Relaxed structures from a DFT study of the ⟨100⟩ edge dislocation in Ta (Im-3m)

They can include metastable forms and reference structures, such as a clean host or a free molecule. Learned potentials proposed many of the starting structures, and made any amorphous part.

A clean dipole's atoms and cell (Ta294), relaxed in PBEsol:
294
Lattice="34.5523 0 0 0.0731 32.5376 2.3206 0 0 4.6412" pbc="T T T"
Ta 1.371 0.12 0.032
Ta 15.127 0.122 0.033
Ta 4.844 0.303 0.032
Ta 11.655 0.306 0.033
Ta 8.25 0.375 0.033
Ta 23.98 18.204 2.35
Ta 25.573 20.501 2.35
Ta 22.466 20.683 2.35
Ta 24.181 22.948 2.349
Ta 26.951 22.979 2.347
Ta 16.888 0.009 2.353
Ta 34.164 0.009 2.353
Ta 3.12 0.226 2.353
Ta 13.377 0.23 2.354
Ta 6.552 0.354 2.353
Ta 9.949 0.357 2.353
Ta 25.531 1.937 2.352
Ta 22.145 1.99 2.352
Ta 28.916 1.993 2.351
Ta 18.739 2.122 2.354
Ta 32.323 2.124 2.352
Ta 1.259 2.319 2.353
Ta 15.248 2.321 2.355
Ta 4.817 2.556 2.353
Ta 11.687 2.564 2.355
Ta 8.256 2.676 2.353
Ta 23.861 4.238 2.352
Ta 27.21 4.24 2.351
Ta 20.503 4.32 2.353
Ta 30.569 4.322 2.351
Ta 17.116 4.447 2.355
Ta 33.955 4.447 2.352
Ta 2.864 4.621 2.353
Ta 13.652 4.622 2.355
Ta 6.49 4.919 2.354
Ta 10.017 4.935 2.354
Ta 25.541 6.532 2.351
Ta 22.229 6.566 2.352
Ta 28.853 6.567 2.35
Ta 18.901 6.657 2.353
Ta 32.182 6.658 2.352
Ta 0.964 6.772 2.353
Ta 15.566 6.771 2.354
Ta 4.331 6.899 2.355
Ta 12.201 6.898 2.355
Ta 8.219 7.16 2.361
Ta 20.631 8.916 2.352
Ta 23.907 8.856 2.351
Ta 27.186 8.857 2.351
Ta 30.463 8.917 2.351
Ta 17.368 9.023 2.353
Ta 33.727 9.024 2.353
Ta 2.389 9.164 2.354
Ta 14.157 9.167 2.354
Ta 5.467 9.362 2.354
Ta 11.091 9.368 2.353
Ta 8.284 9.854 2.353
Ta 22.307 11.21 2.351
Ta 25.552 11.174 2.351
Ta 28.797 11.211 2.351
Ta 19.096 11.318 2.351
Ta 32.01 11.318 2.352
Ta 0.605 11.483 2.353
Ta 15.951 11.485 2.353
Ta 3.666 11.703 2.353
Ta 12.893 11.71 2.353
Ta 6.691 12.024 2.353
Ta 9.867 12.03 2.354
Ta 23.948 13.521 2.35
Ta 27.167 13.521 2.351
Ta 20.761 13.626 2.35
Ta 30.355 13.627 2.352
Ta 17.628 13.803 2.352
Ta 33.488 13.802 2.353
Ta 2.026 14.018 2.353
Ta 14.538 14.021 2.353
Ta 5.114 14.262 2.353
Ta 11.449 14.267 2.354
Ta 8.281 14.38 2.354
Ta 25.563 15.842 2.35
Ta 22.382 15.926 2.35
Ta 28.743 15.928 2.351
Ta 19.248 16.113 2.351
Ta 31.876 16.116 2.353
Ta 0.421 16.331 2.352
Ta 16.15 16.331 2.353
Ta 3.53 16.544 2.353
Ta 13.041 16.546 2.354
Ta 6.692 16.686 2.354
Ta 9.878 16.688 2.354
Ta 27.154 18.207 2.351
Ta 20.849 18.413 2.35
Ta 30.281 18.419 2.352
Ta 17.766 18.645 2.352
Ta 33.365 18.647 2.352
Ta 1.918 18.848 2.353
Ta 14.662 18.848 2.354
Ta 5.082 18.994 2.354
Ta 8.29 19.046 2.354
Ta 11.499 18.995 2.355
Ta 28.669 20.697 2.351
Ta 19.435 20.965 2.352
Ta 31.702 20.97 2.352
Ta 0.254 21.162 2.353
Ta 16.335 21.161 2.353
Ta 3.438 21.298 2.353
Ta 13.153 21.298 2.354
Ta 6.671 21.373 2.354
Ta 9.921 21.373 2.354
Ta 21.253 23.281 2.351
Ta 29.892 23.286 2.351
Ta 18.096 23.47 2.352
Ta 33.056 23.471 2.353
Ta 1.751 23.589 2.354
Ta 14.851 23.589 2.353
Ta 5.022 23.674 2.354
Ta 8.301 23.707 2.355
Ta 11.58 23.675 2.354
Ta 23.45 25.552 2.355
Ta 27.741 25.564 2.356
Ta 19.966 25.715 2.352
Ta 31.201 25.716 2.353
Ta 16.61 25.845 2.352
Ta 34.555 25.844 2.354
Ta 3.332 25.947 2.354
Ta 13.281 25.949 2.353
Ta 6.652 26.013 2.355
Ta 9.962 26.013 2.354
Ta 25.592 27.57 2.352
Ta 21.998 27.802 2.351
Ta 29.192 27.815 2.353
Ta 18.453 28.024 2.351
Ta 32.726 28.026 2.353
Ta 1.593 28.177 2.354
Ta 15.032 28.178 2.351
Ta 4.961 28.282 2.355
Ta 8.313 28.327 2.354
Ta 11.664 28.284 2.353
Ta 23.897 29.911 2.351
Ta 27.29 29.916 2.352
Ta 20.38 30.117 2.351
Ta 30.813 30.123 2.353
Ta 16.845 30.339 2.351
Ta 34.344 30.339 2.353
Ta 3.236 30.505 2.354
Ta 13.399 30.508 2.352
Ta 6.625 30.604 2.354
Ta 10.011 30.606 2.353
Ta 22.193 32.249 2.352
Ta 25.598 32.18 2.352
Ta 29.004 32.252 2.352
Ta 18.721 32.433 2.352
Ta 32.478 32.435 2.353
Ta 23.838 1.949 4.673
Ta 20.449 2.047 4.674
Ta 27.223 1.951 4.672
Ta 30.612 2.05 4.673
Ta 17.003 2.216 4.675
Ta 34.057 2.216 4.673
Ta 3.035 2.433 4.674
Ta 13.469 2.438 4.676
Ta 6.558 2.639 4.673
Ta 9.951 2.644 4.674
Ta 25.535 4.228 4.672
Ta 22.184 4.271 4.673
Ta 28.887 4.273 4.672
Ta 18.817 4.376 4.675
Ta 32.255 4.378 4.672
Ta 1.123 4.53 4.674
Ta 15.396 4.531 4.676
Ta 4.657 4.741 4.674
Ta 11.851 4.752 4.675
Ta 8.257 4.985 4.674
Ta 23.886 6.542 4.672
Ta 27.196 6.543 4.671
Ta 20.567 6.606 4.673
Ta 30.516 6.608 4.672
Ta 17.238 6.71 4.675
Ta 33.845 6.712 4.673
Ta 2.647 6.839 4.674
Ta 13.883 6.84 4.675
Ta 6.108 6.992 4.676
Ta 10.399 7.002 4.677
Ta 25.547 8.848 4.671
Ta 22.268 8.88 4.672
Ta 28.826 8.881 4.672
Ta 18.997 8.966 4.673
Ta 32.097 8.967 4.672
Ta 0.792 9.085 4.674
Ta 15.752 9.085 4.674
Ta 3.956 9.269 4.675
Ta 12.594 9.274 4.675
Ta 6.896 9.577 4.674
Ta 9.667 9.606 4.673
Ta 23.927 11.182 4.672
Ta 27.177 11.182 4.671
Ta 20.695 11.257 4.672
Ta 30.41 11.257 4.673
Ta 17.513 11.394 4.673
Ta 33.594 11.393 4.673
Ta 2.145 11.585 4.674
Ta 14.413 11.589 4.674
Ta 5.179 11.859 4.674
Ta 11.382 11.871 4.675
Ta 8.276 12.054 4.674
Ta 25.558 13.509 4.671
Ta 22.349 13.56 4.671
Ta 28.766 13.561 4.672
Ta 19.186 13.707 4.672
Ta 31.929 13.707 4.673
Ta 0.482 13.908 4.674
Ta 16.082 13.91 4.673
Ta 3.567 14.136 4.674
Ta 12.998 14.142 4.675
Ta 6.694 14.348 4.674
Ta 9.868 14.351 4.675
Ta 23.969 15.867 4.671
Ta 27.156 15.869 4.672
Ta 20.807 16.009 4.671
Ta 30.318 16.011 4.673
Ta 17.697 16.224 4.672
Ta 33.427 16.224 4.673
Ta 1.972 16.44 4.673
Ta 14.6 16.442 4.675
Ta 5.105 16.628 4.674
Ta 11.466 16.629 4.675
Ta 8.285 16.713 4.674
Ta 25.567 18.175 4.671
Ta 22.399 18.288 4.67
Ta 28.734 18.293 4.672
Ta 19.31 18.533 4.672
Ta 31.822 18.537 4.672
Ta 0.36 18.753 4.673
Ta 16.219 18.752 4.674
Ta 3.493 18.929 4.674
Ta 13.087 18.929 4.675
Ta 6.681 19.034 4.675
Ta 9.899 19.034 4.675
Ta 23.981 20.525 4.67
Ta 27.157 20.532 4.671
Ta 20.954 20.845 4.671
Ta 30.182 20.852 4.672
Ta 17.897 21.07 4.673
Ta 33.242 21.073 4.673
Ta 1.838 21.238 4.674
Ta 14.752 21.237 4.674
Ta 5.051 21.344 4.675
Ta 11.541 21.345 4.675
Ta 8.296 21.381 4.675
Ta 25.563 22.701 4.668
Ta 22.757 23.187 4.67
Ta 28.38 23.193 4.67
Ta 19.691 23.387 4.672
Ta 31.459 23.392 4.673
Ta 0.122 23.532 4.674
Ta 16.48 23.532 4.673
Ta 3.385 23.638 4.675
Ta 13.217 23.639 4.674
Ta 6.662 23.698 4.675
Ta 9.941 23.699 4.675
Ta 25.632 25.395 4.682
Ta 21.647 25.657 4.674
Ta 29.517 25.657 4.675
Ta 18.283 25.784 4.672
Ta 32.884 25.784 4.674
Ta 1.666 25.897 4.675
Ta 14.947 25.898 4.673
Ta 4.995 25.988 4.676
Ta 8.307 26.023 4.675
Ta 11.619 25.989 4.674
Ta 23.832 27.619 4.672
Ta 27.359 27.637 4.673
Ta 20.196 27.933 4.671
Ta 30.985 27.935 4.673
Ta 16.732 28.108 4.672
Ta 34.445 28.108 4.674
Ta 3.279 28.234 4.675
Ta 13.345 28.235 4.673
Ta 6.638 28.316 4.675
Ta 9.987 28.317 4.674
Ta 25.592 29.879 4.672
Ta 22.161 29.991 4.671
Ta 29.032 30 4.673
Ta 18.6 30.234 4.672
Ta 32.589 30.237 4.673
Ta 1.526 30.431 4.674
Ta 15.11 30.433 4.672
Ta 4.932 30.563 4.675
Ta 8.318 30.619 4.674
Ta 11.704 30.565 4.674
Ta 23.899 32.198 4.672
Ta 27.297 32.201 4.672
Ta 20.471 32.325 4.673
Ta 30.728 32.33 4.673

A clean dipole's atoms and cell (Ta294), relaxed in PBEsol:
294
Lattice="34.5548 0 0 0.0836 32.5365 2.3206 0 0 4.6412" pbc="T T T"
Ta 16.346 0.058 2.322
Ta 2.586 0.164 2.321
Ta 6.041 0.325 2.322
Ta 12.852 0.267 2.322
Ta 9.439 0.367 2.322
Ta 25.026 1.928 2.321
Ta 21.64 2.005 2.321
Ta 28.409 1.961 2.32
Ta 31.802 2.076 2.321
Ta 18.216 2.157 2.323
Ta 0.714 2.256 2.322
Ta 14.701 2.372 2.324
Ta 4.259 2.48 2.322
Ta 11.151 2.608 2.323
Ta 7.752 2.659 2.322
Ta 23.366 4.242 2.321
Ta 26.714 4.222 2.32
Ta 20.004 4.337 2.323
Ta 30.068 4.289 2.32
Ta 33.44 4.403 2.321
Ta 16.601 4.478 2.324
Ta 2.318 4.563 2.322
Ta 13.099 4.673 2.324
Ta 5.892 4.804 2.322
Ta 9.471 4.979 2.323
Ta 25.057 6.525 2.32
Ta 28.366 6.546 2.319
Ta 21.743 6.574 2.321
Ta 31.689 6.627 2.32
Ta 0.462 6.733 2.321
Ta 18.414 6.673 2.322
Ta 15.067 6.795 2.323
Ta 3.82 6.862 2.322
Ta 11.669 6.936 2.322
Ta 7.383 7.056 2.32
Ta 26.711 8.843 2.32
Ta 20.16 8.929 2.321
Ta 23.433 8.857 2.32
Ta 29.987 8.892 2.32
Ta 16.905 9.044 2.322
Ta 33.254 8.99 2.321
Ta 1.933 9.112 2.322
Ta 13.723 9.217 2.323
Ta 5.067 9.304 2.324
Ta 10.741 9.472 2.324
Ta 7.959 9.704 2.325
Ta 21.847 11.222 2.32
Ta 25.086 11.168 2.32
Ta 28.333 11.189 2.32
Ta 18.651 11.345 2.321
Ta 31.556 11.281 2.321
Ta 0.17 11.429 2.321
Ta 15.531 11.53 2.322
Ta 3.256 11.628 2.323
Ta 12.489 11.787 2.324
Ta 6.285 11.922 2.323
Ta 9.423 12.039 2.324
Ta 23.495 13.529 2.32
Ta 26.71 13.507 2.32
Ta 29.908 13.588 2.32
Ta 20.32 13.655 2.32
Ta 33.057 13.747 2.321
Ta 17.203 13.848 2.321
Ta 1.601 13.952 2.322
Ta 14.116 14.075 2.323
Ta 4.685 14.182 2.322
Ta 11.004 14.309 2.324
Ta 7.832 14.355 2.323
Ta 25.114 15.841 2.32
Ta 28.298 15.893 2.32
Ta 21.94 15.954 2.319
Ta 31.444 16.058 2.321
Ta 18.818 16.159 2.32
Ta 34.547 16.269 2.322
Ta 15.721 16.379 2.323
Ta 3.095 16.479 2.322
Ta 6.241 16.644 2.323
Ta 12.599 16.583 2.324
Ta 9.425 16.696 2.324
Ta 23.535 18.228 2.319
Ta 26.707 18.183 2.32
Ta 29.854 18.356 2.321
Ta 20.424 18.462 2.32
Ta 32.938 18.586 2.321
Ta 17.336 18.689 2.322
Ta 1.482 18.79 2.322
Ta 4.631 18.949 2.323
Ta 14.219 18.882 2.323
Ta 7.829 19.03 2.323
Ta 11.045 19.008 2.324
Ta 25.116 20.498 2.319
Ta 28.255 20.616 2.32
Ta 22.051 20.75 2.32
Ta 31.283 20.909 2.32
Ta 19.008 21.007 2.321
Ta 34.369 21.108 2.322
Ta 15.888 21.193 2.322
Ta 2.984 21.256 2.322
Ta 6.207 21.348 2.323
Ta 12.693 21.315 2.323
Ta 9.454 21.369 2.323
Ta 26.58 22.834 2.318
Ta 23.798 23.065 2.32
Ta 29.472 23.233 2.319
Ta 20.816 23.32 2.32
Ta 32.606 23.425 2.321
Ta 1.285 23.548 2.322
Ta 17.635 23.493 2.321
Ta 4.552 23.645 2.323
Ta 14.38 23.608 2.322
Ta 7.829 23.694 2.324
Ta 11.107 23.68 2.323
Ta 27.156 25.482 2.323
Ta 22.87 25.602 2.321
Ta 19.473 25.742 2.32
Ta 30.719 25.675 2.321
Ta 34.078 25.804 2.322
Ta 2.851 25.911 2.323
Ta 16.126 25.864 2.321
Ta 6.173 25.991 2.324
Ta 9.482 26.012 2.323
Ta 12.797 25.963 2.322
Ta 25.069 27.558 2.32
Ta 28.647 27.733 2.321
Ta 21.441 27.865 2.319
Ta 32.221 27.974 2.321
Ta 1.1 28.135 2.322
Ta 17.939 28.059 2.32
Ta 4.472 28.248 2.323
Ta 14.536 28.2 2.321
Ta 7.825 28.315 2.323
Ta 11.174 28.296 2.322
Ta 23.389 29.929 2.32
Ta 26.787 29.878 2.321
Ta 30.28 30.057 2.321
Ta 19.839 30.166 2.319
Ta 33.826 30.281 2.322
Ta 16.324 30.38 2.32
Ta 2.738 30.461 2.322
Ta 12.899 30.532 2.322
Ta 6.13 30.577 2.323
Ta 9.514 30.609 2.322
Ta 25.101 32.17 2.321
Ta 28.498 32.212 2.321
Ta 21.687 32.27 2.321
Ta 31.953 32.373 2.322
Ta 18.193 32.479 2.321
Ta 0.83 0.054 4.642
Ta 14.589 0.172 4.643
Ta 4.327 0.261 4.642
Ta 11.139 0.33 4.643
Ta 7.741 0.364 4.643
Ta 26.718 1.93 4.641
Ta 23.333 1.955 4.642
Ta 30.101 2.01 4.641
Ta 19.939 2.072 4.643
Ta 33.524 2.159 4.642
Ta 16.469 2.259 4.644
Ta 2.475 2.361 4.643
Ta 12.913 2.497 4.644
Ta 6.033 2.598 4.642
Ta 9.439 2.665 4.643
Ta 25.041 4.22 4.641
Ta 28.389 4.246 4.641
Ta 21.687 4.284 4.642
Ta 31.75 4.341 4.641
Ta 18.311 4.4 4.644
Ta 0.591 4.477 4.642
Ta 14.869 4.569 4.645
Ta 4.073 4.655 4.643
Ta 11.271 4.842 4.644
Ta 7.717 4.971 4.643
Ta 23.402 6.542 4.641
Ta 26.711 6.527 4.64
Ta 20.078 6.621 4.643
Ta 30.025 6.58 4.64
Ta 16.748 6.73 4.644
Ta 33.353 6.679 4.641
Ta 2.138 6.795 4.642
Ta 5.509 6.919 4.642
Ta 13.384 6.862 4.643
Ta 9.717 7.108 4.642
Ta 25.072 8.841 4.64
Ta 21.795 8.887 4.641
Ta 28.349 8.861 4.64
Ta 31.622 8.936 4.641
Ta 0.324 9.048 4.642
Ta 18.527 8.984 4.642
Ta 15.301 9.115 4.643
Ta 3.52 9.203 4.643
Ta 12.192 9.318 4.644
Ta 6.545 9.413 4.646
Ta 9.34 9.788 4.645
Ta 23.464 11.185 4.64
Ta 26.71 11.17 4.64
Ta 29.949 11.228 4.641
Ta 20.241 11.276 4.641
Ta 33.149 11.348 4.642
Ta 17.079 11.431 4.642
Ta 1.725 11.522 4.643
Ta 14.006 11.645 4.643
Ta 4.775 11.754 4.644
Ta 7.819 12.035 4.644
Ta 10.981 11.964 4.645
Ta 25.1 13.506 4.64
Ta 28.314 13.534 4.641
Ta 21.902 13.581 4.64
Ta 18.754 13.744 4.641
Ta 31.491 13.66 4.641
Ta 0.055 13.846 4.643
Ta 15.659 13.96 4.643
Ta 3.145 14.06 4.643
Ta 12.574 14.205 4.645
Ta 6.246 14.292 4.643
Ta 9.416 14.361 4.645
Ta 26.708 15.847 4.641
Ta 23.523 15.885 4.64
Ta 20.372 16.047 4.64
Ta 29.879 15.964 4.641
Ta 32.999 16.164 4.643
Ta 17.27 16.269 4.642
Ta 1.541 16.374 4.642
Ta 14.167 16.49 4.644
Ta 4.661 16.573 4.643
Ta 7.832 16.69 4.644
Ta 11.016 16.652 4.645
Ta 25.123 18.176 4.64
Ta 28.294 18.245 4.641
Ta 21.965 18.332 4.64
Ta 31.394 18.477 4.641
Ta 18.881 18.577 4.641
Ta 34.484 18.692 4.642
Ta 15.785 18.793 4.643
Ta 3.049 18.877 4.643
Ta 6.225 19.003 4.643
Ta 9.439 19.031 4.644
Ta 12.638 18.957 4.644
Ta 26.72 20.502 4.64
Ta 23.558 20.573 4.639
Ta 29.764 20.783 4.641
Ta 20.533 20.892 4.641
Ta 32.815 21.015 4.642
Ta 17.46 21.106 4.642
Ta 1.391 21.189 4.643
Ta 4.59 21.309 4.643
Ta 14.298 21.261 4.644
Ta 7.829 21.368 4.644
Ta 11.076 21.352 4.644
Ta 25.199 22.749 4.64
Ta 27.994 23.124 4.639
Ta 22.347 23.219 4.64
Ta 31.019 23.334 4.641
Ta 19.239 23.422 4.641
Ta 34.215 23.489 4.642
Ta 2.917 23.602 4.643
Ta 16.012 23.553 4.642
Ta 6.19 23.676 4.644
Ta 9.467 23.696 4.644
Ta 12.745 23.65 4.643
Ta 24.823 25.429 4.642
Ta 29.03 25.618 4.642
Ta 21.156 25.675 4.641
Ta 32.401 25.742 4.642
Ta 17.792 25.807 4.641
Ta 1.186 25.859 4.643
Ta 14.461 25.917 4.642
Ta 4.514 25.958 4.644
Ta 7.829 26.01 4.644
Ta 11.137 25.995 4.643
Ta 26.823 27.566 4.641
Ta 23.269 27.695 4.64
Ta 30.466 27.882 4.642
Ta 19.671 27.968 4.64
Ta 16.229 28.137 4.641
Ta 33.948 28.06 4.643
Ta 2.789 28.196 4.644
Ta 6.15 28.291 4.644
Ta 9.499 28.317 4.643
Ta 12.853 28.253 4.642
Ta 25.1 29.872 4.641
Ta 28.507 29.939 4.642
Ta 21.626 30.04 4.64
Ta 32.065 30.176 4.642
Ta 18.071 30.278 4.64
Ta 1.015 30.378 4.643
Ta 4.438 30.527 4.643
Ta 14.601 30.465 4.641
Ta 7.821 30.607 4.644
Ta 11.206 30.582 4.643
Ta 23.401 32.207 4.641
Ta 26.798 32.173 4.641
Ta 30.212 32.276 4.642
Ta 19.95 32.365 4.642
Ta 33.71 32.483 4.642
